Relaxed structures from a DFT study of the reaction Ge2H6(g) → Ge2H5* + H* (dissociative adsorption) at neighbouring atoms of two dimers in one row (bare Si and bare Si) on clean Si(001)-2×1

They can include metastable forms and reference structures, such as a clean host or a free molecule. Learned potentials proposed many of the starting structures, and made any amorphous part.

A slab (Ge2H38Si112), relaxed in r2SCAN+rVV10 with the first 64 atoms held:
152
Lattice="15.3748 0 0 0 15.3748 0 0 0 27.5" pbc="T T F"
H 1.922 0.789 6
H 5.766 0.789 6
H 9.609 0.789 6
H 13.453 0.789 6
H 1.922 3.055 6
H 5.766 3.055 6
H 9.609 3.055 6
H 13.453 3.055 6
H 1.922 4.633 6
H 5.766 4.633 6
H 9.609 4.633 6
H 13.453 4.633 6
H 1.922 6.899 6
H 5.766 6.899 6
H 9.609 6.899 6
H 13.453 6.899 6
H 1.922 8.476 6
H 5.766 8.476 6
H 9.609 8.476 6
H 13.453 8.476 6
H 1.922 10.742 6
H 5.766 10.742 6
H 9.609 10.742 6
H 13.453 10.742 6
H 1.922 12.32 6
H 5.766 12.32 6
H 9.609 12.32 6
H 13.453 12.32 6
H 1.922 14.586 6
H 5.766 14.586 6
H 9.609 14.586 6
H 13.453 14.586 6
Si 1.922 1.922 6.968
Si 5.766 1.922 6.968
Si 9.609 1.922 6.968
Si 13.453 1.922 6.968
Si 1.922 5.766 6.968
Si 5.766 5.766 6.968
Si 9.609 5.766 6.968
Si 13.453 5.766 6.968
Si 1.922 9.609 6.968
Si 5.766 9.609 6.968
Si 9.609 9.609 6.968
Si 13.453 9.609 6.968
Si 1.922 13.453 6.968
Si 5.766 13.453 6.968
Si 9.609 13.453 6.968
Si 13.453 13.453 6.968
Si 0 1.922 8.327
Si 3.844 1.922 8.327
Si 7.687 1.922 8.327
Si 11.531 1.922 8.327
Si 0 5.766 8.327
Si 3.844 5.766 8.327
Si 7.687 5.766 8.327
Si 11.531 5.766 8.327
Si 0 9.609 8.327
Si 3.844 9.609 8.327
Si 7.687 9.609 8.327
Si 11.531 9.609 8.327
Si 0 13.453 8.327
Si 3.844 13.453 8.327
Si 7.687 13.453 8.327
Si 11.531 13.453 8.327
Si 3.863 0 9.687
Si 7.627 -0.001 9.685
Si 11.547 0.002 9.683
Si 15.311 0 9.682
Si 3.909 3.844 9.683
Si 7.671 3.844 9.686
Si 11.593 3.843 9.682
Si 15.359 3.844 9.685
Si 3.862 7.687 9.687
Si 7.626 7.688 9.685
Si 11.544 7.686 9.684
Si 15.309 7.687 9.681
Si 3.909 11.531 9.681
Si 7.672 11.531 9.685
Si 11.594 11.531 9.679
Si 15.356 11.532 9.683
Si 1.892 -0.001 10.94
Si 9.583 0 10.944
Si 1.955 3.844 10.941
Si 9.638 3.845 10.943
Si 1.889 7.686 10.938
Si 9.581 7.69 10.947
Si 1.952 11.534 10.934
Si 9.642 11.531 10.939
Si 5.74 -0.001 11.147
Si 13.423 0 11.138
Si 5.794 3.844 11.145
Si 13.48 3.843 11.14
Si 5.739 7.687 11.146
Si 13.421 7.688 11.137
Si 5.793 11.53 11.141
Si 13.48 11.532 11.138
Si 1.921 1.921 12.268
Si 9.609 1.923 12.269
Si 1.922 5.766 12.269
Si 9.613 5.766 12.271
Si 1.914 9.613 12.258
Si 9.609 9.612 12.268
Si 1.921 13.451 12.267
Si 9.615 13.453 12.262
Si 13.449 1.92 12.547
Si 13.45 5.766 12.545
Si 13.439 9.61 12.542
Si 13.442 13.454 12.544
Si 5.768 1.922 12.556
Si 5.768 5.765 12.556
Si 5.769 9.611 12.553
Si 5.773 13.448 12.555
Si 0.102 1.81 13.799
Si 7.796 1.813 13.811
Si 3.736 2.029 13.806
Si 11.423 2.025 13.804
Si 3.737 5.659 13.809
Si 11.429 5.664 13.805
Si 0.101 5.872 13.798
Si 7.798 5.87 13.809
Si 0.093 9.497 13.789
Si 7.81 9.521 13.787
Si 3.728 9.715 13.789
Si 11.422 9.737 13.807
Si 3.739 13.347 13.802
Si 11.422 13.332 13.807
Si 7.82 13.539 13.78
Si 0.096 13.562 13.793
Si 2.848 0 14.535
Si 0.977 3.842 14.536
Si 8.69 3.841 14.541
Si 2.844 7.688 14.533
Si 10.552 7.702 14.524
Si 0.962 11.528 14.526
Si 10.543 15.363 14.527
Si 8.615 11.53 14.712
Si 8.33 7.702 15.239
Si 3.187 11.526 15.244
Si 8.32 15.355 15.242
Si 3.201 3.843 15.263
Si 10.914 3.844 15.261
Si 0.617 7.689 15.255
Si 10.945 11.533 15.316
Si 0.623 15.37 15.26
H 5.319 8.976 16.357
H 8.007 11.435 16.351
H 5.932 12.788 16.369
Ge 6.691 11.79 17.228
Ge 5.634 9.673 17.672
H 7.329 12.479 18.431
H 6.6 8.842 18.502
H 4.359 9.96 18.451

A slab (Ge2H38Si112), relaxed in r2SCAN+rVV10 with the first 64 atoms held:
152
Lattice="15.3748 0 0 0 15.3748 0 0 0 27.5" pbc="T T F"
H 1.922 0.789 6
H 5.766 0.789 6
H 9.609 0.789 6
H 13.453 0.789 6
H 1.922 3.055 6
H 5.766 3.055 6
H 9.609 3.055 6
H 13.453 3.055 6
H 1.922 4.633 6
H 5.766 4.633 6
H 9.609 4.633 6
H 13.453 4.633 6
H 1.922 6.899 6
H 5.766 6.899 6
H 9.609 6.899 6
H 13.453 6.899 6
H 1.922 8.476 6
H 5.766 8.476 6
H 9.609 8.476 6
H 13.453 8.476 6
H 1.922 10.742 6
H 5.766 10.742 6
H 9.609 10.742 6
H 13.453 10.742 6
H 1.922 12.32 6
H 5.766 12.32 6
H 9.609 12.32 6
H 13.453 12.32 6
H 1.922 14.586 6
H 5.766 14.586 6
H 9.609 14.586 6
H 13.453 14.586 6
Si 1.922 1.922 6.968
Si 5.766 1.922 6.968
Si 9.609 1.922 6.968
Si 13.453 1.922 6.968
Si 1.922 5.766 6.968
Si 5.766 5.766 6.968
Si 9.609 5.766 6.968
Si 13.453 5.766 6.968
Si 1.922 9.609 6.968
Si 5.766 9.609 6.968
Si 9.609 9.609 6.968
Si 13.453 9.609 6.968
Si 1.922 13.453 6.968
Si 5.766 13.453 6.968
Si 9.609 13.453 6.968
Si 13.453 13.453 6.968
Si 0 1.922 8.327
Si 3.844 1.922 8.327
Si 7.687 1.922 8.327
Si 11.531 1.922 8.327
Si 0 5.766 8.327
Si 3.844 5.766 8.327
Si 7.687 5.766 8.327
Si 11.531 5.766 8.327
Si 0 9.609 8.327
Si 3.844 9.609 8.327
Si 7.687 9.609 8.327
Si 11.531 9.609 8.327
Si 0 13.453 8.327
Si 3.844 13.453 8.327
Si 7.687 13.453 8.327
Si 11.531 13.453 8.327
Si 3.862 -0.001 9.687
Si 7.628 -0.001 9.684
Si 11.548 0.002 9.684
Si 15.31 0 9.683
Si 3.909 3.844 9.681
Si 7.672 3.844 9.684
Si 11.593 3.844 9.684
Si 15.357 3.844 9.686
Si 3.861 7.688 9.686
Si 7.627 7.688 9.683
Si 11.546 7.686 9.685
Si 15.308 7.687 9.682
Si 3.909 11.531 9.68
Si 7.673 11.531 9.683
Si 11.595 11.53 9.68
Si 15.356 11.532 9.683
Si 1.89 0 10.942
Si 9.583 -0.001 10.944
Si 1.955 3.846 10.939
Si 9.638 3.843 10.944
Si 1.888 7.688 10.938
Si 9.581 7.689 10.946
Si 1.951 11.534 10.934
Si 9.642 11.53 10.937
Si 13.423 0.001 11.143
Si 5.796 3.843 11.14
Si 13.48 3.844 11.145
Si 5.739 7.689 11.141
Si 13.422 7.685 11.142
Si 5.794 11.531 11.138
Si 13.48 11.531 11.14
Si 5.74 15.371 11.142
Si 1.923 1.924 12.267
Si 9.607 1.921 12.271
Si 1.922 5.767 12.268
Si 9.605 5.765 12.271
Si 1.913 9.614 12.259
Si 9.608 9.611 12.266
Si 1.92 13.451 12.268
Si 9.612 13.452 12.26
Si 5.769 1.92 12.547
Si 5.768 5.767 12.546
Si 5.77 9.612 12.548
Si 13.44 9.608 12.548
Si 13.44 13.453 12.548
Si 13.448 1.923 12.556
Si 13.451 5.764 12.555
Si 5.774 13.448 12.55
Si 0.107 1.82 13.804
Si 7.79 1.807 13.807
Si 3.743 2.032 13.799
Si 11.418 2.024 13.809
Si 3.743 5.659 13.799
Si 11.419 5.659 13.804
Si 0.108 5.87 13.807
Si 7.789 5.874 13.808
Si 0.096 9.496 13.795
Si 7.809 9.521 13.784
Si 3.732 9.72 13.784
Si 11.417 9.735 13.807
Si 3.741 13.346 13.798
Si 11.416 13.328 13.807
Si 7.817 13.537 13.778
Si 0.096 13.56 13.796
Si 2.86 0.002 14.532
Si 1.003 3.844 14.539
Si 8.663 3.84 14.541
Si 2.86 7.69 14.528
Si 10.545 7.699 14.522
Si 0.965 11.528 14.527
Si 10.536 15.36 14.527
Si 8.611 11.529 14.711
Si 8.323 7.703 15.24
Si 3.192 11.528 15.242
Si 8.313 15.352 15.244
Si 0.637 -0.001 15.25
Si 3.23 3.846 15.263
Si 10.886 3.843 15.255
Si 0.639 7.69 15.259
Si 10.941 11.53 15.318
H 5.3 8.967 16.355
H 8.004 11.429 16.351
H 5.927 12.779 16.363
Ge 6.684 11.781 17.224
Ge 5.623 9.664 17.668
H 7.318 12.469 18.428
H 6.587 8.829 18.496
H 4.35 9.953 18.451

A slab (Ge2H38Si112), relaxed in r2SCAN+rVV10 with the first 64 atoms held:
152
Lattice="15.3748 0 0 0 15.3748 0 0 0 27.5" pbc="T T F"
H 1.922 0.789 6
H 5.766 0.789 6
H 9.609 0.789 6
H 13.453 0.789 6
H 1.922 3.055 6
H 5.766 3.055 6
H 9.609 3.055 6
H 13.453 3.055 6
H 1.922 4.633 6
H 5.766 4.633 6
H 9.609 4.633 6
H 13.453 4.633 6
H 1.922 6.899 6
H 5.766 6.899 6
H 9.609 6.899 6
H 13.453 6.899 6
H 1.922 8.476 6
H 5.766 8.476 6
H 9.609 8.476 6
H 13.453 8.476 6
H 1.922 10.742 6
H 5.766 10.742 6
H 9.609 10.742 6
H 13.453 10.742 6
H 1.922 12.32 6
H 5.766 12.32 6
H 9.609 12.32 6
H 13.453 12.32 6
H 1.922 14.586 6
H 5.766 14.586 6
H 9.609 14.586 6
H 13.453 14.586 6
Si 1.922 1.922 6.968
Si 5.766 1.922 6.968
Si 9.609 1.922 6.968
Si 13.453 1.922 6.968
Si 1.922 5.766 6.968
Si 5.766 5.766 6.968
Si 9.609 5.766 6.968
Si 13.453 5.766 6.968
Si 1.922 9.609 6.968
Si 5.766 9.609 6.968
Si 9.609 9.609 6.968
Si 13.453 9.609 6.968
Si 1.922 13.453 6.968
Si 5.766 13.453 6.968
Si 9.609 13.453 6.968
Si 13.453 13.453 6.968
Si 0 1.922 8.327
Si 3.844 1.922 8.327
Si 7.687 1.922 8.327
Si 11.531 1.922 8.327
Si 0 5.766 8.327
Si 3.844 5.766 8.327
Si 7.687 5.766 8.327
Si 11.531 5.766 8.327
Si 0 9.609 8.327
Si 3.844 9.609 8.327
Si 7.687 9.609 8.327
Si 11.531 9.609 8.327
Si 0 13.453 8.327
Si 3.844 13.453 8.327
Si 7.687 13.453 8.327
Si 11.531 13.453 8.327
Si 3.861 0 9.686
Si 7.627 -0.001 9.684
Si 11.55 0.001 9.684
Si 15.31 0 9.683
Si 3.908 3.844 9.681
Si 7.671 3.844 9.684
Si 11.593 3.844 9.683
Si 15.357 3.844 9.685
Si 3.86 7.687 9.686
Si 7.626 7.688 9.684
Si 11.547 7.686 9.685
Si 15.309 7.688 9.683
Si 3.909 11.531 9.68
Si 7.673 11.531 9.684
Si 11.597 11.531 9.68
Si 15.358 11.531 9.685
Si 1.891 -0.001 10.941
Si 9.584 -0.001 10.942
Si 1.953 3.844 10.939
Si 9.638 3.845 10.942
Si 1.889 7.688 10.941
Si 9.581 7.69 10.945
Si 1.954 11.532 10.938
Si 9.644 11.53 10.937
Si 5.794 3.845 11.14
Si 13.48 3.844 11.142
Si 5.738 7.688 11.141
Si 13.422 7.689 11.143
Si 5.794 11.53 11.138
Si 13.481 11.531 11.142
Si 5.739 15.373 11.141
Si 13.424 15.373 11.143
Si 1.921 1.923 12.266
Si 9.608 1.922 12.267
Si 1.92 5.765 12.267
Si 9.607 5.766 12.27
Si 1.921 9.612 12.267
Si 9.611 9.611 12.266
Si 1.923 13.451 12.269
Si 9.614 13.454 12.259
Si 5.764 1.923 12.546
Si 5.767 5.765 12.55
Si 5.768 9.611 12.548
Si 5.77 13.449 12.548
Si 13.449 1.921 12.55
Si 13.447 5.766 12.551
Si 13.441 9.611 12.552
Si 13.444 13.451 12.551
Si 0.105 1.816 13.801
Si 7.789 1.817 13.8
Si 3.738 2.03 13.8
Si 11.422 2.027 13.804
Si 3.738 5.658 13.801
Si 11.419 5.664 13.805
Si 0.103 5.871 13.801
Si 7.791 5.875 13.807
Si 0.1 9.503 13.799
Si 7.807 9.512 13.779
Si 3.739 9.716 13.8
Si 11.416 9.733 13.812
Si 3.743 13.342 13.803
Si 11.417 13.327 13.809
Si 7.815 13.538 13.769
Si 0.102 13.556 13.801
Si 2.861 -0.001 14.533
Si 0.991 3.843 14.535
Si 8.676 3.844 14.538
Si 2.856 7.687 14.534
Si 10.535 7.7 14.528
Si 0.986 11.529 14.538
Si 10.544 15.363 14.522
Si 8.6 11.526 14.702
Si 8.312 7.702 15.248
Si 8.315 15.361 15.227
Si 0.638 -0.001 15.251
Si 3.214 3.844 15.26
Si 10.899 3.844 15.259
Si 0.632 7.687 15.252
Si 3.213 11.529 15.263
Si 10.925 11.531 15.317
H 7.875 11.382 16.279
H 6.002 12.968 16.581
Ge 7.037 12.208 17.395
H 9.946 13.543 17.824
H 6.392 11.029 18.118
Ge 8.667 13.472 18.638
H 8.093 14.853 18.897
H 8.911 12.73 19.948
